Relaxed crystal structures

TiWPd6 (P4/mmm), relaxed in r2SCAN:
{"group": "P4/mmm", "cell": {"a": 3.866, "c": 7.921}, "sites": [["Ti", "1a", 0, 0, 0], ["W", "1d", 0.5, 0.5, 0.5], ["Pd", "1c", 0.5, 0.5, 0], ["Pd", "1b", 0, 0, 0.5], ["Pd", "4i", 0, 0.5, 0.2531]]}

TaPd17Zn7Al7 (F-43m), relaxed in r2SCAN:
{"group": "F-43m", "cell": {"a": 12.243}, "sites": [["Ta", "4a", 0, 0, 0], ["Zn", "4b", 0.5, 0.5, 0.5], ["Pd", "4c", 0.25, 0.25, 0.25], ["Al", "4d", 0.75, 0.75, 0.75], ["Al", "24f", 0.2533, 0, 0], ["Zn", "24g", 0.0071, 0.25, 0.25], ["Pd", "16e", 0.1217, 0.1217, 0.1217], ["Pd", "16e", 0.3805, 0.3805, 0.3805], ["Pd", "16e", 0.6276, 0.6276, 0.6276], ["Pd", "16e", 0.8731, 0.8731, 0.8731]]}

LiNbPd16Zn8Al6 (Fm-3m), relaxed in r2SCAN:
{"group": "Fm-3m", "cell": {"a": 12.205}, "sites": [["Nb", "4a", 0, 0, 0], ["Li", "4b", 0.5, 0.5, 0.5], ["Zn", "8c", 0.25, 0.25, 0.25], ["Zn", "24d", 0, 0.25, 0.25], ["Al", "24e", 0.2555, 0, 0], ["Pd", "32f", 0.125, 0.125, 0.125], ["Pd", "32f", 0.3753, 0.3753, 0.3753]]}

TaPd24Cu2Zn10Al11 (P-3m1), relaxed in r2SCAN:
{"group": "P-3m1", "cell": {"a": 8.616, "c": 10.55}, "sites": [["Ta", "1a", 0, 0, 0], ["Zn", "3e", 0.5, 0, 0], ["Al", "2d", "1/3", "2/3", 0.1713], ["Al", "6i", 0.8288, 0.1712, 0.1716], ["Cu", "2d", "1/3", "2/3", 0.6706], ["Zn", "6i", 0.1653, 0.8347, 0.3342], ["Zn", "1b", 0, 0, 0.5], ["Al", "3f", 0.5, 0, 0.5], ["Pd", "2c", 0, 0, 0.2485], ["Pd", "6i", 0.4982, 0.5018, 0.2518], ["Pd", "2d", "1/3", "2/3", 0.4175], ["Pd", "6i", 0.8314, 0.1686, 0.4184], ["Pd", "2d", "1/3", "2/3", 0.921], ["Pd", "6i", 0.8331, 0.1669, 0.9173]]}

NbPd17Au7Zn11Al12 (P3m1), relaxed in r2SCAN:
{"group": "P3m1", "cell": {"a": 8.72, "c": 10.724}, "sites": [["Nb", "1a", 0, 0, 0.0071], ["Zn", "3d", 0.5018, 0.4982, -0.0034], ["Zn", "1b", "1/3", "2/3", 0.1842], ["Zn", "1c", "2/3", "1/3", 0.8215], ["Al", "3d", 0.8316, 0.1684, 0.1668], ["Al", "3d", 0.1685, 0.8315, 0.8282], ["Al", "1b", "1/3", "2/3", 0.6655], ["Al", "1c", "2/3", "1/3", 0.3331], ["Zn", "3d", 0.1703, 0.8297, 0.3377], ["Zn", "3d", 0.8341, 0.1659, 0.6587], ["Al", "1a", 0, 0, 0.5104], ["Al", "3d", 0.5006, 0.4994, 0.4986], ["Au", "1a", 0, 0, 0.2693], ["Pd", "1a", 0, 0, 0.7501], ["Pd", "3d", 0.5057, 0.4943, 0.2559], ["Pd", "3d", 0.4953, 0.5047, 0.7401], ["Pd", "1b", "1/3", "2/3", 0.4256], ["Pd", "1c", "2/3", "1/3", 0.578], ["Pd", "3d", 0.8304, 0.1696, 0.4165], ["Pd", "3d", 0.168, 0.832, 0.581], ["Pd", "1b", "1/3", "2/3", 0.9044], ["Pd", "1c", "2/3", "1/3", 0.0914], ["Au", "3d", 0.8293, 0.1707, 0.9038], ["Au", "3d", 0.1769, 0.8231, 0.0879]]}

ZrPd16Au8Zn11Al12 (P-3m1), relaxed in r2SCAN:
{"group": "P-3m1", "cell": {"a": 8.743, "c": 10.782}, "sites": [["Zr", "1a", 0, 0, 0], ["Zn", "3e", 0.5, 0, 0], ["Zn", "2d", "1/3", "2/3", 0.1847], ["Al", "6i", 0.828, 0.172, 0.1721], ["Al", "2d", "1/3", "2/3", 0.6667], ["Zn", "6i", 0.1693, 0.8307, 0.3397], ["Al", "1b", 0, 0, 0.5], ["Al", "3f", 0.5, 0, 0.5], ["Au", "2c", 0, 0, 0.2614], ["Pd", "6i", 0.5049, 0.4951, 0.2587], ["Pd", "2d", "1/3", "2/3", 0.4257], ["Pd", "6i", 0.8309, 0.1691, 0.4187], ["Pd", "2d", "1/3", "2/3", 0.909], ["Au", "6i", 0.825, 0.175, 0.909]]}

MoPd25Sn6 (Pm-3m), relaxed in r2SCAN:
{"group": "Pm-3m", "cell": {"a": 7.956}, "sites": [["Mo", "1a", 0, 0, 0], ["Pd", "1b", 0.5, 0.5, 0.5], ["Sn", "3c", 0, 0.5, 0.5], ["Sn", "3d", 0.5, 0, 0], ["Pd", "12i", 0, 0.2443, 0.2443], ["Pd", "12j", 0.5, 0.2488, 0.2488]]}
